Relaxed point defects in SnMg25Se27 (I4mm)

Each is one defect in a periodic cell, named by the atoms that it adds and removes. Nearby atoms may have rearranged, and its site needn't be the most stable one. Unless it was free, the lattice is the bulk crystal's, which may come from another functional.

One interstitial Li atom (LiMg25Se27Sn, net moment 0.7 μB), relaxed in r2SCAN+rVV10 with the lattice free:
54
Lattice="5.8038 5.8038 -8.201 5.8038 5.8038 8.201 5.8038 -5.8038 8.201" pbc="T T T"
Se 5.854 5.793 -5.479
Se 3.899 3.838 -2.767
Se 7.809 3.838 -2.767
Se 7.809 7.748 -2.767
Li 5.854 5.793 -2.677
Mg 3.969 3.908 -0.071
Mg 7.738 3.908 -0.071
Mg 7.738 7.677 -0.071
Se 5.854 1.927 -0.036
Se 2.018 1.957 -0.029
Se 9.69 1.957 -0.029
Se 5.854 5.793 -0.013
Se 9.72 5.793 -0.036
Se 9.69 9.629 -0.029
Mg 5.854 5.793 2.631
Se 3.918 -0.011 2.683
Se 7.79 -0.011 2.683
Mg 1.996 1.935 2.748
Mg 5.854 1.925 2.703
Mg 9.711 1.935 2.748
Se 3.92 3.859 2.675
Se 7.788 3.859 2.675
Se 11.658 3.857 2.683
Mg 9.721 5.793 2.703
Se 7.788 7.727 2.675
Se 11.658 7.729 2.683
Mg 9.711 9.65 2.748
Se 5.854 -1.943 5.431
Mg 3.888 -0.011 5.424
Mg 7.819 -0.011 5.424
Se 5.854 1.921 5.431
Se 9.703 1.944 5.434
Mg 3.887 3.827 5.396
Mg 7.82 3.827 5.396
Mg 11.658 3.827 5.424
Se 5.854 5.793 5.374
Se 9.726 5.793 5.431
Se 13.589 5.793 5.431
Mg 7.82 7.759 5.396
Mg 11.658 7.758 5.424
Mg 9.773 1.874 8.13
Mg 5.854 -1.91 8.155
Se 7.792 -0.011 8.165
Mg 5.854 1.888 8.155
Se 7.821 3.825 8.172
Se 11.658 3.855 8.165
Sn 5.854 5.793 8.201
Mg 9.759 5.793 8.155
Mg 13.556 5.793 8.155
Mg 7.79 -0.011 10.904
Se 9.723 1.923 10.876
Mg 7.8 3.847 10.949
Mg 11.658 3.856 10.904
Mg 9.691 1.955 13.597
